Relaxed structures from a DFT study of CH2CHC adsorbed on Mo/Si-terminated tetragonal MoSi2(110)

They can include metastable forms and reference structures, such as a clean host or a free molecule. Learned potentials proposed many of the starting structures, and made any amorphous part.

A slab (C3H3Mo28Si56), relaxed in rev-vdW-DF2 with the first 42 atoms held:
90
Lattice="12.0174 0 0 -6.0044 10.4182 0 0 0 25" pbc="T T F"
Si 10.746 0.245 6
Mo 8.155 0.744 6
Si 5.564 1.243 6
Si 3.021 1.733 6
Mo 0.43 2.232 6
Si 9.857 2.732 6
Si 7.314 3.222 6
Mo 4.723 3.721 6
Si 2.132 4.22 6
Si -0.411 4.71 6
Mo -3.002 5.209 6
Si 6.424 5.708 6
Si 3.881 6.198 6
Mo 1.29 6.697 6
Si -1.301 7.197 6
Si -3.844 7.686 6
Mo 5.583 8.186 6
Si 2.992 8.685 6
Si 0.449 9.175 6
Mo -2.142 9.674 6
Si -4.733 10.173 6
Mo 0 0 8.274
Si 9.426 0.499 8.274
Si 6.884 0.989 8.274
Mo 4.293 1.488 8.274
Si 1.702 1.988 8.274
Si -0.841 2.477 8.274
Mo 8.585 2.977 8.274
Si 5.994 3.476 8.274
Si 3.451 3.966 8.274
Mo 0.86 4.465 8.274
Si -1.731 4.964 8.274
Si 7.744 5.454 8.274
Mo 5.153 5.953 8.274
Si 2.562 6.452 8.274
Si 0.019 6.942 8.274
Mo -2.572 7.441 8.274
Si 6.854 7.941 8.274
Si 4.312 8.431 8.274
Mo 1.721 8.93 8.274
Si -0.871 9.429 8.274
Si -3.413 9.919 8.274
Mo 8.156 0.759 10.502
Mo 0.433 2.234 10.52
Mo 4.723 3.725 10.539
Mo -3 5.208 10.513
Mo 5.583 8.182 10.526
Mo -2.145 9.658 10.505
Si 10.747 0.258 10.556
Si 5.569 1.234 10.555
Si 3.018 1.705 10.554
Si 9.858 2.735 10.557
Si 7.307 3.229 10.579
Si 2.129 4.221 10.577
Si -0.408 4.709 10.583
Si 6.432 5.707 10.577
Si 3.881 6.202 10.59
Mo 1.3 6.696 10.555
Si -1.298 7.191 10.579
Si -3.85 7.681 10.569
Si 2.989 8.711 10.551
Si 0.442 9.187 10.559
Si -4.734 10.164 10.562
Mo 4.316 1.44 12.704
Mo 8.601 2.99 12.712
Si 3.378 3.677 12.743
Mo -2.591 7.425 12.717
Mo 1.693 8.994 12.708
Mo 6.001 10.411 12.706
Si 9.396 0.514 12.809
Si 6.906 1.053 12.811
Si -0.82 2.51 12.808
Mo 0.888 4.439 12.762
Si -1.75 4.962 12.813
Si 7.747 5.461 12.831
Mo 5.118 5.984 12.795
Si 2.518 6.696 12.832
Si 6.812 7.942 12.845
Si 4.316 8.506 12.791
Si -0.91 9.38 12.821
Si -3.383 9.899 12.815
Si 1.646 1.925 12.855
Si 5.976 3.468 12.871
Si 0.018 6.961 12.89
C 3.129 5.215 13.776
C 4.119 5.32 14.832
C 4.722 6.53 15.193
H 4.155 7.463 15.186
H 4.517 4.39 15.253
H 5.572 6.508 15.879

A slab (C3H3Mo28Si56), relaxed in rev-vdW-DF2 with the first 42 atoms held:
90
Lattice="12.0174 0 0 -6.0044 10.4182 0 0 0 25" pbc="T T F"
Si 10.746 0.245 6
Mo 8.155 0.744 6
Si 5.564 1.243 6
Si 3.021 1.733 6
Mo 0.43 2.232 6
Si 9.857 2.732 6
Si 7.314 3.222 6
Mo 4.723 3.721 6
Si 2.132 4.22 6
Si -0.411 4.71 6
Mo -3.002 5.209 6
Si 6.424 5.708 6
Si 3.881 6.198 6
Mo 1.29 6.697 6
Si -1.301 7.197 6
Si -3.844 7.686 6
Mo 5.583 8.186 6
Si 2.992 8.685 6
Si 0.449 9.175 6
Mo -2.142 9.674 6
Si -4.733 10.173 6
Mo 0 0 8.274
Si 9.426 0.499 8.274
Si 6.884 0.989 8.274
Mo 4.293 1.488 8.274
Si 1.702 1.988 8.274
Si -0.841 2.477 8.274
Mo 8.585 2.977 8.274
Si 5.994 3.476 8.274
Si 3.451 3.966 8.274
Mo 0.86 4.465 8.274
Si -1.731 4.964 8.274
Si 7.744 5.454 8.274
Mo 5.153 5.953 8.274
Si 2.562 6.452 8.274
Si 0.019 6.942 8.274
Mo -2.572 7.441 8.274
Si 6.854 7.941 8.274
Si 4.312 8.431 8.274
Mo 1.721 8.93 8.274
Si -0.871 9.429 8.274
Si -3.413 9.919 8.274
Mo 8.146 0.748 10.511
Mo 0.436 2.237 10.54
Mo 4.725 3.72 10.531
Mo -2.995 5.206 10.518
Mo 1.286 6.689 10.536
Mo 5.582 8.184 10.502
Mo -2.146 9.677 10.522
Si 10.734 0.235 10.554
Si 5.556 1.246 10.578
Si 3.013 1.73 10.601
Si 9.857 2.727 10.558
Si 7.31 3.225 10.575
Si 2.133 4.22 10.568
Si -0.415 4.712 10.568
Si 6.437 5.715 10.555
Si 3.882 6.221 10.562
Si -1.294 7.199 10.573
Si -3.84 7.68 10.567
Si 2.988 8.694 10.564
Si 0.443 9.176 10.559
Si -4.738 10.155 10.559
Mo 8.596 2.973 12.707
Si 3.614 4.141 12.748
Mo 5.191 5.99 12.699
Mo -2.554 7.438 12.717
Mo 1.702 8.947 12.709
Mo 5.971 10.377 12.7
Si 9.4 0.505 12.818
Si 6.883 0.992 12.806
Mo 4.258 1.496 12.768
Si -0.86 2.432 12.812
Mo 0.893 4.471 12.818
Si -1.723 4.97 12.83
Si 7.782 5.447 12.824
Si 6.86 7.959 12.81
Si 4.303 8.4 12.809
Si -0.877 9.469 12.808
Si -3.394 9.877 12.848
Si 1.586 1.757 12.852
Si 6.03 3.512 12.886
Si 2.54 6.504 12.855
Si 0.036 6.922 12.853
C 2.502 3.056 13.796
C 1.958 3.911 14.841
H 0.017 3.011 15.226
C 0.608 3.926 15.215
H 2.612 4.696 15.244
H 0.271 4.719 15.887

A slab (C3H3Mo28Si56), relaxed in rev-vdW-DF2 with the first 42 atoms held:
90
Lattice="12.0174 0 0 -6.0044 10.4182 0 0 0 25" pbc="T T F"
Si 10.746 0.245 6
Mo 8.155 0.744 6
Si 5.564 1.243 6
Si 3.021 1.733 6
Mo 0.43 2.232 6
Si 9.857 2.732 6
Si 7.314 3.222 6
Mo 4.723 3.721 6
Si 2.132 4.22 6
Si -0.411 4.71 6
Mo -3.002 5.209 6
Si 6.424 5.708 6
Si 3.881 6.198 6
Mo 1.29 6.697 6
Si -1.301 7.197 6
Si -3.844 7.686 6
Mo 5.583 8.186 6
Si 2.992 8.685 6
Si 0.449 9.175 6
Mo -2.142 9.674 6
Si -4.733 10.173 6
Mo 0 0 8.274
Si 9.426 0.499 8.274
Si 6.884 0.989 8.274
Mo 4.293 1.488 8.274
Si 1.702 1.988 8.274
Si -0.841 2.477 8.274
Mo 8.585 2.977 8.274
Si 5.994 3.476 8.274
Si 3.451 3.966 8.274
Mo 0.86 4.465 8.274
Si -1.731 4.964 8.274
Si 7.744 5.454 8.274
Mo 5.153 5.953 8.274
Si 2.562 6.452 8.274
Si 0.019 6.942 8.274
Mo -2.572 7.441 8.274
Si 6.854 7.941 8.274
Si 4.312 8.431 8.274
Mo 1.721 8.93 8.274
Si -0.871 9.429 8.274
Si -3.413 9.919 8.274
Mo 8.158 0.744 10.518
Mo 0.427 2.233 10.517
Si 7.326 3.212 10.535
Si 2.122 4.222 10.546
Mo 9.01 5.209 10.518
Mo 1.294 6.698 10.514
Mo 5.583 8.197 10.503
Mo -2.138 9.675 10.52
Si 10.745 0.244 10.57
Si 5.574 1.228 10.581
Si 3.016 1.726 10.576
Si 9.865 2.732 10.569
Mo 4.715 3.703 10.578
Si -0.415 4.714 10.566
Si 6.42 5.722 10.58
Si 3.883 6.205 10.583
Si -1.299 7.193 10.563
Si -3.846 7.688 10.557
Si 2.994 8.685 10.558
Si 0.445 9.174 10.572
Si -4.728 10.17 10.566
Mo 8.59 2.975 12.707
Mo 0.854 4.477 12.712
Mo 5.152 5.997 12.741
Mo -2.573 7.446 12.707
Mo 1.727 8.931 12.713
Mo -5.998 10.41 12.713
Si 9.392 0.501 12.836
Si 6.916 0.981 12.843
Mo 4.277 1.443 12.826
Si 1.645 1.992 12.811
Si -0.81 2.478 12.84
Si 6.145 3.573 12.789
Si -1.752 4.961 12.82
Si 2.53 6.466 12.843
Si 0.05 6.957 12.817
Si 6.832 7.936 12.793
Si 4.331 8.441 12.794
Si -0.897 9.401 12.836
Si -3.389 9.902 12.815
Si 3.353 3.982 12.865
Si 7.792 5.486 12.857
C 4.728 3.381 14.008
C 4.776 2.293 14.939
C 3.666 1.466 15.191
H 2.66 1.89 15.222
H 5.76 1.992 15.326
H 3.807 0.564 15.789

A slab (C3H3Mo28Si56), relaxed in rev-vdW-DF2 with the first 42 atoms held:
90
Lattice="12.0174 0 0 -6.0044 10.4182 0 0 0 25" pbc="T T F"
Si 10.746 0.245 6
Mo 8.155 0.744 6
Si 5.564 1.243 6
Si 3.021 1.733 6
Mo 0.43 2.232 6
Si 9.857 2.732 6
Si 7.314 3.222 6
Mo 4.723 3.721 6
Si 2.132 4.22 6
Si -0.411 4.71 6
Mo -3.002 5.209 6
Si 6.424 5.708 6
Si 3.881 6.198 6
Mo 1.29 6.697 6
Si -1.301 7.197 6
Si -3.844 7.686 6
Mo 5.583 8.186 6
Si 2.992 8.685 6
Si 0.449 9.175 6
Mo -2.142 9.674 6
Si -4.733 10.173 6
Mo 0 0 8.274
Si 9.426 0.499 8.274
Si 6.884 0.989 8.274
Mo 4.293 1.488 8.274
Si 1.702 1.988 8.274
Si -0.841 2.477 8.274
Mo 8.585 2.977 8.274
Si 5.994 3.476 8.274
Si 3.451 3.966 8.274
Mo 0.86 4.465 8.274
Si -1.731 4.964 8.274
Si 7.744 5.454 8.274
Mo 5.153 5.953 8.274
Si 2.562 6.452 8.274
Si 0.019 6.942 8.274
Mo -2.572 7.441 8.274
Si 6.854 7.941 8.274
Si 4.312 8.431 8.274
Mo 1.721 8.93 8.274
Si -0.871 9.429 8.274
Si -3.413 9.919 8.274
Mo 8.154 0.742 10.53
Mo 0.427 2.222 10.538
Mo 4.718 3.704 10.505
Mo -2.998 5.223 10.502
Mo 1.298 6.702 10.524
Mo 5.581 8.195 10.542
Mo -2.141 9.673 10.52
Si 10.744 0.246 10.565
Si 5.566 1.238 10.575
Si 3.015 1.731 10.57
Si 9.862 2.758 10.561
Si 7.307 3.232 10.553
Si 2.131 4.215 10.564
Si -0.409 4.722 10.561
Si 6.429 5.694 10.554
Si 3.882 6.176 10.561
Si -1.296 7.198 10.563
Si -3.843 7.691 10.562
Si 3 8.678 10.6
Si 0.457 9.174 10.579
Si -4.728 10.175 10.571
Si 9.345 0.724 12.743
Mo 4.279 1.47 12.715
Mo 8.561 3.027 12.701
Mo 0.853 4.478 12.706
Mo 5.178 5.894 12.704
Mo -2.563 7.46 12.711
Mo 11.984 0.022 12.82
Si 5.968 3.429 12.81
Si 3.465 3.948 12.812
Si -1.751 4.974 12.813
Si 7.77 5.491 12.814
Si 0.049 6.978 12.819
Si 6.858 7.897 12.811
Si 4.333 8.169 12.85
Mo 1.763 8.923 12.767
Si -0.872 9.423 12.811
Si -3.42 9.934 12.827
Si 6.866 1.013 12.881
Si 1.666 1.989 12.857
Si -0.817 2.523 12.858
Si 2.534 6.416 12.854
C 3.966 9.718 13.791
C 4.783 10.312 14.839
H 10.467 0.863 15.243
H 6.256 8.761 15.224
C 6.045 9.83 15.211
H 0.637 0.023 15.884
